Relaxed surfaces of PdAl (Pm-3m)

Miller indices refer to the conventional cell with roughly a = 3.0 Å. A slab's termination, or an adsorbate's site, needn't be the most stable one. Unless it was free, the lattice is the bulk crystal's, which may come from another functional.

A (110) slab (7 Al and 7 Pd atoms), relaxed in r2SCAN:
14
Lattice="3.0516 0 0 0 4.3155 0 0 0 27.2266" pbc="T T F"
Al 1.526 2.158 7.119
Pd 0 0 7.232
Al 1.526 0 9.258
Pd 0 2.158 9.361
Pd 0 0 11.433
Al 1.526 2.158 11.476
Al 1.526 0 13.613
Pd 0 2.158 13.613
Pd 0 0 15.794
Al 1.526 2.158 15.751
Pd 0 2.158 17.866
Al 1.526 0 17.968
Pd 0 0 19.994
Al 1.526 2.158 20.108

A (211) slab (26 Al and 26 Pd atoms), relaxed in r2SCAN:
52
Lattice="5.2854 0 0 0 8.6311 0 0 0 30.4753" pbc="T T F"
Al 2.614 0.003 7.349
Pd 5.25 0.005 7.413
Al 0.88 2.164 8.335
Al 0.881 6.481 8.343
Pd 3.515 2.117 8.505
Pd 3.512 6.527 8.518
Pd 1.771 4.321 9.524
Al 4.426 4.321 9.466
Al 4.383 0.006 9.715
Pd 1.734 0.007 9.822
Pd 0.033 2.204 10.883
Al 2.66 2.2 10.869
Pd 0.027 6.435 10.891
Al 2.651 6.44 10.881
Al 0.931 4.32 12.076
Pd 3.566 4.32 12.095
Al 0.839 0 12.186
Pd 3.499 0 12.174
Pd 1.771 2.171 13.359
Al 4.418 2.164 13.352
Pd 1.746 6.464 13.375
Al 4.396 6.47 13.371
Pd 0.014 4.316 14.6
Al 2.658 4.32 14.6
Al 2.616 8.628 14.636
Pd 5.254 8.628 14.637
Al 0.907 2.161 15.839
Pd 3.555 2.161 15.838
Al 0.865 6.469 15.875
Pd 3.509 6.473 15.875
Pd 1.778 4.325 17.1
Al 4.413 4.319 17.105
Pd 1.753 8.618 17.117
Al 4.392 8.625 17.124
Pd 0.025 2.158 18.301
Al 2.684 2.158 18.289
Al 2.593 6.469 18.399
Pd 5.243 6.469 18.38
Al 0.872 4.349 19.594
Pd 3.496 4.353 19.584
Al 0.864 8.588 19.606
Pd 3.491 8.585 19.592
Pd 1.79 2.151 20.653
Al 4.426 2.152 20.76
Pd 1.753 6.468 20.951
Al 4.383 6.468 21.01
Pd 0.009 0.041 21.97
Pd 0.011 4.262 21.957
Al 2.643 4.308 22.132
Al 2.644 8.625 22.141
Al 0.909 2.154 23.126
Pd 3.56 2.153 23.062

A (221) slab (30 Al and 30 Pd atoms), relaxed in r2SCAN:
60
Lattice="4.3155 0 0 0 12.9466 0 0 0 29.5378" pbc="T T F"
Al 0 0.826 7.347
Pd 2.158 2.162 7.81
Pd 0 8.765 7.911
Al 0 3.609 8.124
Al 2.158 10.085 8.149
Pd 0 11.553 8.691
Pd 2.158 4.964 8.757
Al 0 6.452 9.027
Al 2.158 12.915 9.052
Pd 2.158 7.834 9.635
Pd 0 1.418 9.845
Al 2.158 2.87 10.215
Al 0 9.349 10.231
Pd 0 4.305 10.737
Pd 2.158 10.792 10.696
Al 2.158 5.757 11.176
Al 0 12.21 11.211
Pd 0 7.189 11.667
Pd 2.158 0.706 11.759
Al 2.158 8.618 12.162
Al 0 2.175 12.289
Pd 2.158 3.632 12.733
Pd 0 10.081 12.727
Al 2.158 11.497 13.24
Al 0 5.052 13.252
Pd 2.158 6.488 13.727
Pd 0 0.008 13.771
Al 0 7.902 14.233
Al 2.158 1.461 14.269
Pd 2.158 9.32 14.738
Pd 0 2.907 14.8
Al 2.158 4.325 15.304
Al 0 10.766 15.269
Pd 0 5.739 15.811
Pd 2.158 12.219 15.766
Al 0 0.73 16.298
Al 2.158 7.175 16.286
Pd 2.158 2.146 16.811
Pd 0 8.595 16.804
Al 2.158 10.052 17.248
Al 0 3.61 17.376
Pd 0 11.521 17.779
Pd 2.158 5.039 17.871
Al 2.158 0.017 18.327
Al 0 6.47 18.362
Pd 0 1.435 18.842
Pd 2.158 7.922 18.801
Al 2.158 2.878 19.307
Al 0 9.358 19.323
Pd 2.158 10.81 19.693
Pd 0 4.394 19.903
Al 2.158 5.776 20.511
Al 0 12.259 20.486
Pd 2.158 0.674 20.847
Pd 0 7.263 20.781
Al 0 2.142 21.389
Al 2.158 8.619 21.414
Pd 2.158 3.462 21.626
Pd 0 10.065 21.728
Al 2.158 11.401 22.191

A (111) slab (18 Al and 18 Pd atoms), relaxed in r2SCAN:
36
Lattice="4.3155 0 0 0 7.4748 0 0 0 30.1363" pbc="T T F"
Pd 0 0.012 7.472
Al 2.158 6.255 8.014
Al 0 2.473 8.071
Pd 2.158 1.293 8.939
Pd 0 4.943 8.894
Al 2.158 3.763 9.659
Al 0 7.458 9.874
Pd 0 2.523 10.647
Pd 2.158 6.202 10.676
Al 2.158 1.245 11.527
Al 0 4.978 11.536
Pd 2.158 3.738 12.419
Pd 0 7.455 12.471
Al 0 2.492 13.273
Al 2.158 6.217 13.302
Pd 2.158 1.255 14.185
Pd 0 4.972 14.234
Al 0 0 15.068
Al 2.158 3.737 15.068
Pd 0 2.502 15.903
Pd 2.158 6.219 15.951
Al 2.158 1.258 16.834
Al 0 4.982 16.864
Pd 0 0.02 17.666
Pd 2.158 3.737 17.718
Al 0 2.496 18.601
Al 2.158 6.229 18.609
Pd 2.158 1.273 19.461
Pd 0 4.952 19.489
Al 0 0.017 20.263
Al 2.158 3.712 20.477
Pd 0 2.531 21.243
Pd 2.158 6.182 21.197
Al 2.158 1.22 22.122
Al 0 5.001 22.065
Pd 0 7.463 22.664

A (110) slab (4 Al and 4 Pd atoms), relaxed in RPBE:
8
Lattice="3.0982 0 0 0 4.3816 0 0 0 20.8524" pbc="T T F"
Al 1.549 0 7.129
Pd 0 2.191 7.215
Al 1.549 2.191 9.266
Pd 0 0 9.416
Pd 0 2.191 11.437
Al 1.549 0 11.586
Pd 0 0 13.638
Al 1.549 2.191 13.723

A (110) slab with CO added as an adsorbate (8 Al, 1 C, 1 O and 8 Pd atoms), relaxed in RPBE with the first 8 atoms held:
18
Lattice="3.0982 4.3816 0 -3.0982 4.3816 0 0 0 20.8524" pbc="T T F"
Al -1.549 4.382 5.879
Al 1.549 4.382 5.879
Pd 0 2.191 5.965
Pd 0 6.572 5.965
Al -1.549 2.191 8.016
Al 1.549 2.191 8.016
Pd 0 0 8.166
Pd 0 4.382 8.166
Pd 0 6.546 10.093
Pd 0 2.222 10.313
Al -1.621 4.422 10.373
Al 1.621 4.422 10.373
Pd 0 4.488 12.334
Al -1.672 2.386 12.419
Al 1.672 2.386 12.419
Pd 0 0.354 12.829
C 0 0.582 14.776
O 0 0.629 15.928

A (110) slab with CO added as an adsorbate (8 Al, 1 C, 1 O and 8 Pd atoms), relaxed in RPBE with the first 8 atoms held:
18
Lattice="3.0982 4.3816 0 -3.0982 4.3816 0 0 0 20.8524" pbc="T T F"
Al -1.549 4.382 5.879
Al 1.549 4.382 5.879
Pd 0 2.191 5.965
Pd 0 6.572 5.965
Al -1.549 2.191 8.016
Al 1.549 2.191 8.016
Pd 0 0 8.166
Pd 0 4.382 8.166
Pd 0.028 6.572 10.175
Pd -0.032 2.178 10.266
Al 1.524 4.342 10.298
Al -1.522 4.378 10.326
Pd 3.071 4.344 12.305
Al -1.493 6.53 12.39
Pd -0.008 4.366 12.495
Al 1.505 6.483 12.506
C -0.727 3 14.166
O -0.589 3.221 15.309

A (110) slab with CO added as an adsorbate (8 Al, 1 C, 1 O and 8 Pd atoms), relaxed in RPBE with the first 8 atoms held:
18
Lattice="3.0982 4.3816 0 -3.0982 4.3816 0 0 0 20.8524" pbc="T T F"
Al -1.549 4.382 5.879
Al 1.549 4.382 5.879
Pd 0 2.191 5.965
Pd 0 6.572 5.965
Al -1.549 2.191 8.016
Al 1.549 2.191 8.016
Pd 0 0 8.166
Pd 0 4.382 8.166
Pd -0.021 2.181 10.218
Pd 0.015 6.563 10.217
Al -1.551 4.392 10.296
Al 1.547 4.353 10.297
Pd -0.003 4.367 12.323
Pd -0.003 8.747 12.324
Al -1.552 6.558 12.47
Al 1.546 6.561 12.521
C 1.556 6.54 14.56
O 1.561 6.524 15.713

A (110) slab (8 Al and 8 Pd atoms), relaxed in RPBE with the first 8 atoms held:
16
Lattice="3.0982 4.3816 0 -3.0982 4.3816 0 0 0 20.8524" pbc="T T F"
Al -1.549 4.382 5.879
Al 1.549 4.382 5.879
Pd 0 2.191 5.965
Pd 0 6.572 5.965
Al -1.549 2.191 8.016
Al 1.549 2.191 8.016
Pd 0 0 8.166
Pd 0 4.382 8.166
Pd 0 2.195 10.186
Pd 0 6.578 10.187
Al -1.549 4.386 10.349
Al 1.549 4.386 10.349
Pd 0 0.007 12.403
Pd 0 4.39 12.403
Al -1.548 2.198 12.48
Al 1.548 2.198 12.48
